Relaxed crystal structures

YNiO3 (P21/c), relaxed in r2SCAN+U:
{"group": "P2_1/n", "cell": {"a": 5.187, "b": 5.504, "c": 7.427, "beta": 90.09}, "sites": [["Y", "4e", 0.9813, 0.0719, 0.2504], ["Ni", "2b", 0.5, 0, 0], ["Ni", "2c", 0.5, 0, 0.5], ["O", "4e", 0.1, 0.4701, 0.2438], ["O", "4e", 0.7016, 0.3088, 0.0494], ["O", "4e", 0.1874, 0.206, 0.9479]]}

La2NiO4 (P42/ncm), relaxed in r2SCAN+U:
{"group": "P4_2/ncm", "origin": 2, "cell": {"a": 5.549, "c": 12.432}, "sites": [["Ni", "4d", 0, 0, 0], ["La", "8i", 0.9896, 0.9896, 0.3634], ["O", "4a", 0.75, 0.25, 0], ["O", "4e", 0.25, 0.25, 0.9803], ["O", "8i", 0.0391, 0.0391, 0.1778]]}

CsNiO2 (I-42d), relaxed in r2SCAN+U:
{"group": "I-42d", "cell": {"a": 5.909, "c": 8.077}, "sites": [["Ni", "4a", 0, 0, 0], ["Cs", "4b", 0, 0, 0.5], ["O", "8d", 0.0704, 0.25, 0.125]]}

Ni3TeO6 (R3), relaxed in r2SCANh:
{"group": "R3", "cell": {"a": 5.091, "c": 13.743}, "sites": [["Ni", "3a", 0, 0, 0.352], ["Ni", "3a", 0, 0, 0.6432], ["Ni", "3a", 0, 0, 0.8454], ["Te", "3a", 0, 0, 0.1515], ["O", "9b", 0.2927, -0.0035, 0.2427], ["O", "9b", 0.6724, 0.9752, 0.7482]]}

Ni3MnO6 (R3), relaxed in r2SCANh:
{"group": "R3", "cell": {"a": 4.842, "c": 13.47}, "sites": [["Ni", "3a", 0, 0, 0.3555], ["Ni", "3a", 0, 0, 0.6436], ["Ni", "3a", 0, 0, 0.8409], ["Mn", "3a", 0, 0, 0.1572], ["O", "9b", 0.3168, 0.0217, 0.2445], ["O", "9b", 0.6879, 0.984, 0.7554]]}

Ni5Ti3O12 (R3), relaxed in r2SCANh:
{"group": "R3", "cell": {"a": 4.965, "c": 27.298}, "sites": [["Ni", "3a", 0, 0, 0.1765], ["Ni", "3a", 0, 0, 0.3271], ["Ni", "3a", 0, 0, 0.6784], ["Ni", "3a", 0, 0, 0.8247], ["Ni", "3a", 0, 0, 0.424], ["Ti", "3a", 0, 0, 0.0782], ["Ti", "3a", 0, 0, 0.5733], ["Ti", "3a", 0, 0, 0.9302], ["O", "9b", 0.6777, 0.9774, 0.1249], ["O", "9b", 0.305, 0.0093, 0.3802], ["O", "9b", 0.6864, 0.9832, 0.6263], ["O", "9b", 0.3123, 0.0112, 0.8786]]}

Ni5Ti3O12 (R3), relaxed in r2SCAN+U:
{"group": "R3", "cell": {"a": 4.996, "c": 27.42}, "sites": [["Ni", "3a", 0, 0, 0.1765], ["Ni", "3a", 0, 0, 0.327], ["Ni", "3a", 0, 0, 0.6782], ["Ni", "3a", 0, 0, 0.8247], ["Ni", "3a", 0, 0, 0.424], ["Ti", "3a", 0, 0, 0.0776], ["Ti", "3a", 0, 0, 0.5732], ["Ti", "3a", 0, 0, 0.9299], ["O", "9b", 0.681, 0.9788, 0.125], ["O", "9b", 0.3061, 0.0091, 0.3798], ["O", "9b", 0.6869, 0.9834, 0.6259], ["O", "9b", 0.3119, 0.0112, 0.8785]]}

Ni5Ti3O12 (R-3), relaxed in r2SCAN+U:
{"group": "R-3", "cell": {"a": 5.002, "c": 54.68}, "sites": [["Ni", "6c", 0, 0, 0.0347], ["Ni", "6c", 0, 0, 0.2131], ["Ni", "6c", 0, 0, 0.2885], ["Ni", "6c", 0, 0, 0.4618], ["Ni", "6c", 0, 0, 0.3356], ["Ti", "6c", 0, 0, 0.0878], ["Ti", "6c", 0, 0, 0.161], ["Ti", "6c", 0, 0, 0.4095], ["O", "18f", 0.6879, 0.9846, 0.0618], ["O", "18f", 0.3142, 0.0147, 0.187], ["O", "18f", 0.6886, 0.9837, 0.3146], ["O", "18f", 0.3134, 0.0137, 0.4356]]}
